Relaxed structures: Fm-3m Na2O(111) on Pmmm KAuO2(011)

6 cells of Na2O(111) on 4 of KAuO2(011), with [1-21] along [01-1]; the film is strained by +4.5% and +1.5% in the plane and −1.9% along its normal. The learned potential PET-MAD placed the film on the substrate, for up to three pairs of terminations. DFT then relaxed up to 6 Å on each side of the interface, with the rest of the substrate held and the rest of the film rigid, and the same atoms of each slab alone.

The interface (32 Au, 32 K, 72 Na and 100 O atoms), relaxed in r2SCAN+rVV10:
236
Lattice="0 6.7893 0 -12.0998 0 0 0 0 56" pbc="T T F"
O -10.583 1.448 7.468
O -7.558 1.448 7.468
O -4.533 1.448 7.468
O -1.508 1.448 7.468
Au -12.095 2.677 7.93
Au -9.07 2.677 7.93
Au -6.045 2.677 7.93
Au -3.02 2.677 7.93
K -12.091 6.139 8.027
K -9.066 6.139 8.027
K -6.041 6.139 8.027
K -3.016 6.139 8.027
O -10.585 3.921 8.427
O -7.56 3.921 8.427
O -4.535 3.921 8.427
O -1.51 3.921 8.427
O -10.585 6.396 10.365
O -7.56 6.396 10.365
O -4.535 6.396 10.365
O -1.51 6.396 10.365
K -12.097 4.159 10.947
K -9.072 4.159 10.947
K -6.047 4.159 10.947
K -3.022 4.159 10.947
Au -12.098 0.763 11.019
Au -9.073 0.763 11.019
Au -6.048 0.763 11.019
Au -3.023 0.763 11.019
O -10.586 1.93 11.65
O -7.561 1.93 11.65
O -4.536 1.93 11.65
O -1.511 1.93 11.65
O -10.587 4.585 13.287
O -7.562 4.585 13.287
O -4.537 4.585 13.287
O -1.512 4.585 13.287
K -9.075 2.333 13.979
K -6.05 2.333 13.979
K -3.025 2.333 13.979
K 0 2.333 13.979
Au -9.075 5.727 13.979
Au -6.05 5.727 13.979
Au -3.025 5.727 13.979
Au 0 5.727 13.979
O -10.587 0.08 14.671
O -7.562 0.08 14.671
O -4.537 0.08 14.671
O -1.512 0.08 14.671
O -10.587 2.761 16.297
O -7.562 2.761 16.297
O -4.537 2.761 16.297
O -1.512 2.761 16.297
K -9.075 0.508 16.989
K -6.05 0.508 16.989
K -3.025 0.508 16.989
K 0 0.508 16.989
Au -9.075 3.903 16.989
Au -6.05 3.903 16.989
Au -3.025 3.903 16.989
Au 0 3.903 16.989
O -10.587 5.045 17.681
O -7.562 5.045 17.681
O -4.537 5.045 17.681
O -1.512 5.045 17.681
O -10.587 0.937 19.306
O -7.562 0.937 19.306
O -4.537 0.937 19.306
O -1.512 0.937 19.306
Au -9.075 2.079 19.999
Au -6.05 2.079 19.999
Au -3.025 2.079 19.999
Au 0 2.079 19.999
K -9.075 5.473 19.999
K -6.05 5.473 19.999
K -3.025 5.473 19.999
K 0 5.473 19.999
O -10.587 3.22 20.691
O -7.562 3.22 20.691
O -4.537 3.22 20.691
O -1.512 3.22 20.691
O -10.587 5.902 22.316
O -7.562 5.902 22.316
O -4.537 5.902 22.316
O -1.512 5.902 22.316
Au -9.075 0.254 23.008
Au -6.05 0.254 23.008
Au -3.025 0.254 23.008
Au 0 0.254 23.008
K -9.075 3.649 23.008
K -6.05 3.649 23.008
K -3.025 3.649 23.008
K 0 3.649 23.008
O -10.587 1.396 23.701
O -7.562 1.396 23.701
O -4.537 1.396 23.701
O -1.512 1.396 23.701
O -10.585 4.06 25.344
O -7.56 4.059 25.345
O -4.535 4.041 25.364
O -1.509 4.044 25.36
K -12.092 1.805 26.023
K -9.073 1.802 26.007
K -6.053 1.806 26.026
K -3.021 1.814 26.029
Au -12.095 5.216 25.996
Au -9.072 5.225 25.991
Au -6.049 5.214 25.998
Au -3.022 5.206 26
O -10.587 6.386 26.627
O -7.557 6.385 26.629
O -1.512 6.37 26.649
O -4.533 6.367 26.654
O -10.569 2.162 28.415
O -7.569 2.155 28.426
O -4.551 2.061 28.603
O -1.481 2.075 28.565
Au -9.068 3.414 28.892
K -3.022 6.699 28.924
Au -3.017 3.305 29.035
Au -12.089 3.373 28.954
Au -6.047 3.36 28.975
K -6.011 6.712 29.017
K -0.026 6.716 29.034
K -9.064 6.743 29.066
O -10.587 4.644 29.32
O -7.545 4.637 29.334
O -4.517 4.533 29.542
O -1.52 4.551 29.502
Na -4.911 2.005 31.531
Na -10.975 5.148 31.538
Na -7.007 5.147 31.531
Na -2.934 5.126 31.47
Na -8.982 1.999 31.633
Na -0.967 2.003 31.553
O -8.99 6.468 32.168
O -4.965 6.484 32.181
O -0.909 6.481 32.178
O -11.009 3.019 32.379
O -6.965 3.018 32.372
O -2.937 3.011 32.368
Na -2.943 0.746 33.004
Na -11.028 0.77 32.995
Na -6.942 0.769 32.995
Na -8.988 4.194 33.103
Na -4.951 4.194 33.054
Na -0.925 4.196 33.065
Na -2.941 3.041 34.645
Na -8.988 6.489 34.594
Na -4.955 6.468 34.602
Na -0.921 6.472 34.601
Na -11.017 3.043 34.659
Na -6.956 3.043 34.654
O -11.005 0.787 35.378
O -6.972 0.787 35.377
O -2.938 0.783 35.38
O -8.988 4.212 35.4
O -4.954 4.207 35.392
O -0.923 4.208 35.394
Na -11.002 5.335 36.149
Na -6.974 5.333 36.149
Na -2.938 5.329 36.149
Na -8.987 1.934 36.151
Na -4.951 1.927 36.15
Na -0.927 1.929 36.151
Na -11.005 0.819 37.728
Na -6.971 0.819 37.728
Na -2.938 0.819 37.728
Na -8.988 4.214 37.728
Na -4.955 4.214 37.728
Na -0.922 4.214 37.728
O -8.988 1.95 38.491
O -4.955 1.95 38.491
O -0.921 1.95 38.491
O -11.005 5.344 38.491
O -6.971 5.344 38.491
O -2.938 5.344 38.491
Na -11.005 3.08 39.255
Na -6.972 3.08 39.255
Na -2.938 3.08 39.255
Na -8.988 6.475 39.255
Na -4.955 6.475 39.255
Na -0.922 6.475 39.255
Na -8.988 1.951 40.822
Na -4.955 1.951 40.822
Na -0.922 1.951 40.822
Na -11.005 5.345 40.822
Na -6.971 5.345 40.822
Na -2.938 5.345 40.822
O -11.005 3.081 41.585
O -6.971 3.081 41.585
O -2.938 3.081 41.585
O -8.988 6.476 41.585
O -4.955 6.476 41.585
O -0.921 6.476 41.585
Na -11.005 0.817 42.349
Na -6.972 0.817 42.349
Na -2.938 0.817 42.349
Na -8.988 4.212 42.349
Na -4.955 4.212 42.349
Na -0.922 4.212 42.349
Na -11.005 3.082 43.917
Na -6.971 3.082 43.917
Na -2.938 3.082 43.917
Na -8.988 6.477 43.917
Na -4.955 6.477 43.917
Na -0.922 6.477 43.917
O -10.998 0.826 44.678
O -6.965 0.826 44.678
O -2.931 0.826 44.678
O -8.981 4.22 44.678
O -4.948 4.22 44.678
O -0.915 4.22 44.678
Na -8.992 1.96 45.431
Na -4.958 1.96 45.431
Na -0.925 1.96 45.431
Na -11.008 5.355 45.431
Na -6.975 5.355 45.431
Na -2.942 5.355 45.431
Na -11 0.837 47.003
Na -6.967 0.837 47.003
Na -2.933 0.837 47.003
Na -8.983 4.231 47.003
Na -4.95 4.231 47.003
Na -0.917 4.231 47.003
O -8.988 1.966 47.781
O -4.954 1.966 47.781
O -0.921 1.966 47.781
O -11.004 5.361 47.781
O -6.971 5.361 47.781
O -2.938 5.361 47.781
Na -11.003 3.117 48.561
Na -6.97 3.117 48.561
Na -2.936 3.117 48.561
Na -8.986 6.512 48.561
Na -4.953 6.512 48.561
Na -0.92 6.512 48.561

The strained slab of Fm-3m Na2O(111) alone (72 Na and 36 O atoms), relaxed in r2SCAN+rVV10:
108
Lattice="0 6.7893 0 -12.0998 0 0 0 0 30.24" pbc="T T F"
Na -8.988 1.911 6.591
Na -4.954 1.911 6.591
Na -0.921 1.911 6.591
Na -11.004 5.305 6.591
Na -6.971 5.305 6.591
Na -2.938 5.305 6.591
O -11.005 3.056 7.367
O -6.971 3.056 7.367
O -2.938 3.056 7.367
O -8.988 6.451 7.367
O -4.955 6.451 7.367
O -0.921 6.451 7.367
Na -11.005 0.794 8.133
Na -6.972 0.794 8.133
Na -2.938 0.794 8.133
Na -8.988 4.188 8.133
Na -4.955 4.188 8.133
Na -0.922 4.188 8.133
Na -11.007 3.073 9.708
Na -6.973 3.073 9.708
Na -2.94 3.073 9.708
Na -8.99 6.468 9.708
Na -4.957 6.468 9.708
Na -0.923 6.468 9.708
O -11.007 0.813 10.474
O -6.974 0.813 10.474
O -2.94 0.813 10.474
O -8.99 4.208 10.474
O -4.957 4.208 10.474
O -0.924 4.208 10.474
Na -8.991 1.946 11.235
Na -4.957 1.946 11.235
Na -0.924 1.946 11.235
Na -11.007 5.341 11.235
Na -6.974 5.341 11.235
Na -2.941 5.341 11.235
Na -11.009 0.832 12.81
Na -6.976 0.832 12.81
Na -2.942 0.832 12.81
Na -8.992 4.227 12.81
Na -4.959 4.227 12.81
Na -0.926 4.227 12.81
O -8.992 1.962 13.572
O -4.959 1.962 13.572
O -0.926 1.962 13.572
O -11.009 5.357 13.572
O -6.976 5.357 13.572
O -2.942 5.357 13.572
Na -11.009 3.093 14.336
Na -6.976 3.093 14.336
Na -2.942 3.093 14.336
Na -8.992 6.487 14.336
Na -4.959 6.487 14.336
Na -0.926 6.487 14.336
Na -8.992 1.964 15.904
Na -4.959 1.964 15.904
Na -0.926 1.964 15.904
Na -11.009 5.358 15.904
Na -6.976 5.358 15.904
Na -2.942 5.358 15.904
O -11.009 3.094 16.667
O -6.976 3.094 16.667
O -2.942 3.094 16.667
O -8.992 6.489 16.667
O -4.959 6.489 16.667
O -0.926 6.489 16.667
Na -11.009 0.83 17.431
Na -6.976 0.83 17.431
Na -2.942 0.83 17.431
Na -8.992 4.224 17.431
Na -4.959 4.224 17.431
Na -0.926 4.224 17.431
Na -11.009 3.095 18.998
Na -6.976 3.095 18.998
Na -2.942 3.095 18.998
Na -8.992 6.49 18.998
Na -4.959 6.49 18.998
Na -0.926 6.49 18.998
O -11.002 0.838 19.76
O -6.969 0.838 19.76
O -2.936 0.838 19.76
O -8.986 4.233 19.76
O -4.952 4.233 19.76
O -0.919 4.233 19.76
Na -8.996 1.972 20.513
Na -4.962 1.972 20.513
Na -0.929 1.972 20.513
Na -11.012 5.367 20.513
Na -6.979 5.367 20.513
Na -2.946 5.367 20.513
Na -11.004 0.849 22.084
Na -6.971 0.849 22.084
Na -2.938 0.849 22.084
Na -8.988 4.244 22.084
Na -4.954 4.244 22.084
Na -0.921 4.244 22.084
O -8.992 1.979 22.863
O -4.959 1.979 22.863
O -0.925 1.979 22.863
O -11.008 5.374 22.863
O -6.975 5.374 22.863
O -2.942 5.374 22.863
Na -11.007 3.13 23.642
Na -6.974 3.13 23.642
Na -2.941 3.13 23.642
Na -8.991 6.524 23.642
Na -4.957 6.524 23.642
Na -0.924 6.524 23.642
